Relaxed crystal structures

CaGa2Te4 (I-4), relaxed in r2SCAN:
{"group": "I-4", "cell": {"a": 7.091, "c": 9.547}, "sites": [["Ca", "2a", 0, 0, 0], ["Ga", "2b", 0, 0, 0.5], ["Ga", "2c", 0, 0.5, 0.25], ["Te", "8g", 0.2746, 0.2898, 0.1505]]}

MgGa2Te4 (Pc), relaxed in r2SCAN:
{"group": "Pn", "cell": {"a": 7.086, "b": 7.392, "c": 8.743, "beta": 90.27}, "sites": [["Ga", "2a", 0, 0.1738, 0], ["Mg", "2a", -0.0035, 0.1635, 0.497], ["Ga", "2a", -0.0009, 0.6772, 0.2474], ["Te", "2a", 0.3732, 0.1964, 0.0089], ["Te", "2a", 0.395, 0.1673, 0.4892], ["Te", "2a", 0.3715, 0.6518, 0.2589], ["Te", "2a", 0.3552, 0.6544, 0.7365]]}

CaMgGa4Te8 (P-4), relaxed in r2SCAN:
{"group": "P-4", "cell": {"a": 6.504, "c": 11.403}, "sites": [["Ca", "1a", 0, 0, 0], ["Mg", "1d", 0.5, 0.5, 0.5], ["Ga", "1b", 0, 0, 0.5], ["Ga", "1c", 0.5, 0.5, 0], ["Ga", "2g", 0, 0.5, 0.2544], ["Te", "4h", 0.2779, 0.2757, 0.1445], ["Te", "4h", 0.7655, 0.7647, 0.6331]]}

MgZnGa4Te8 (P-4), relaxed in r2SCAN:
{"group": "P-4", "cell": {"a": 6.109, "c": 11.891}, "sites": [["Zn", "1a", 0, 0, 0], ["Mg", "1d", 0.5, 0.5, 0.5], ["Ga", "1b", 0, 0, 0.5], ["Ga", "1c", 0.5, 0.5, 0], ["Ga", "2g", 0, 0.5, 0.2467], ["Te", "4h", 0.2638, 0.2421, 0.1307], ["Te", "4h", 0.7715, 0.7497, 0.6376]]}

Mg3Ga4Al2Te12 (C2), relaxed in r2SCAN:
{"group": "I2", "cell": {"a": 6.225, "b": 11.825, "c": 18.684, "beta": 90}, "sites": [["Mg", "2a", 0, 0, 0], ["Mg", "4c", 0, -0.0005, 0.3329], ["Al", "2a", 0, 0.4997, 0], ["Ga", "4c", -0.0004, 0.4997, 0.3331], ["Al", "2b", 0.5, 0.2491, 0], ["Ga", "4c", 0.5008, 0.2501, 0.3334], ["Te", "4c", 0.2551, 0.1353, 0.0897], ["Te", "4c", 0.256, 0.1342, 0.4228], ["Te", "4c", 0.2542, 0.1355, 0.7566], ["Te", "4c", 0.7302, 0.8643, 0.0847], ["Te", "4c", 0.7321, 0.8649, 0.4188], ["Te", "4c", 0.7303, 0.8638, 0.7517]]}

Mg2BeGa4Al2Te12 (C2), relaxed in r2SCAN:
{"group": "I2", "cell": {"a": 6.077, "b": 11.921, "c": 18.221, "beta": 89.95}, "sites": [["Be", "2a", 0, 0, 0], ["Mg", "4c", 0.0012, -0.0008, 0.3291], ["Al", "2a", 0, 0.4966, 0], ["Ga", "4c", 0, 0.5012, 0.3382], ["Al", "2b", 0.5, 0.2442, 0], ["Ga", "4c", 0.4951, 0.2525, 0.3372], ["Te", "4c", 0.2284, 0.1233, 0.0815], ["Te", "4c", 0.245, 0.1324, 0.425], ["Te", "4c", 0.2589, 0.1397, 0.758], ["Te", "4c", 0.7556, 0.8775, 0.0756], ["Te", "4c", 0.7336, 0.8622, 0.4158], ["Te", "4c", 0.7172, 0.862, 0.7529]]}

Mg4BeGa6Al4Te20 (C2), relaxed in r2SCAN:
{"group": "I2", "cell": {"a": 13.716, "b": 11.909, "c": 13.697, "beta": 89.93}, "sites": [["Be", "2a", 0, 0.0008, 0], ["Mg", "4c", 0.8021, 0.0008, 0.4037], ["Mg", "4c", 0.4041, -0.0008, 0.1983], ["Ga", "2a", 0, 0.5002, 0], ["Al", "4c", 0.794, 0.5033, 0.3987], ["Ga", "4c", 0.3994, 0.497, 0.2059], ["Ga", "2b", 0.5, 0.7498, 0], ["Al", "4c", 0.1965, 0.2476, 0.0967], ["Ga", "4c", 0.5953, 0.2532, 0.3034], ["Te", "4c", 0.0441, 0.1215, 0.1435], ["Te", "4c", 0.8478, 0.1366, 0.5648], ["Te", "4c", 0.648, 0.1357, 0.9602], ["Te", "4c", 0.4427, 0.1355, 0.3595], ["Te", "4c", 0.2488, 0.1388, 0.7533], ["Te", "4c", 0.8571, 0.8804, 0.0449], ["Te", "4c", 0.641, 0.8647, 0.4438], ["Te", "4c", 0.4351, 0.8641, 0.8482], ["Te", "4c", 0.2464, 0.8611, 0.2476], ["Te", "4c", 0.0392, 0.8635, 0.6461]]}

TlGaO2 (P41212), relaxed in r2SCANh:
{"group": "P4_12_12", "cell": {"a": 5.686, "c": 8.11}, "sites": [["Tl", "4a", 0.704, 0.704, 0], ["Ga", "4a", 0.2873, 0.2873, 0], ["O", "8b", 0.2325, 0.0933, 0.176]]}

Mg5InGa6Al3Te20 (C2), relaxed in r2SCAN:
{"group": "I2", "cell": {"a": 13.917, "b": 11.932, "c": 13.917, "beta": 89.99}, "sites": [["Mg", "2a", 0, 0, 0], ["Mg", "4c", 0.7993, -0.0046, 0.3989], ["Mg", "4c", 0.3993, 0.0041, 0.2008], ["Al", "2a", 0, 0.4998, 0], ["Ga", "4c", 0.7981, 0.5044, 0.3977], ["Ga", "4c", 0.3983, 0.4951, 0.2015], ["In", "2b", 0.5, 0.7502, 0], ["Al", "4c", 0.1986, 0.2492, 0.1018], ["Ga", "4c", 0.6016, 0.2502, 0.3017], ["Te", "4c", 0.0478, 0.1332, 0.16], ["Te", "4c", 0.8398, 0.1263, 0.5612], ["Te", "4c", 0.6499, 0.1369, 0.9589], ["Te", "4c", 0.4493, 0.1364, 0.3603], ["Te", "4c", 0.2452, 0.1378, 0.7563], ["Te", "4c", 0.84, 0.8664, 0.0475], ["Te", "4c", 0.6401, 0.8632, 0.4501], ["Te", "4c", 0.4385, 0.8732, 0.8396], ["Te", "4c", 0.2438, 0.8621, 0.2456], ["Te", "4c", 0.0409, 0.8622, 0.6493]]}
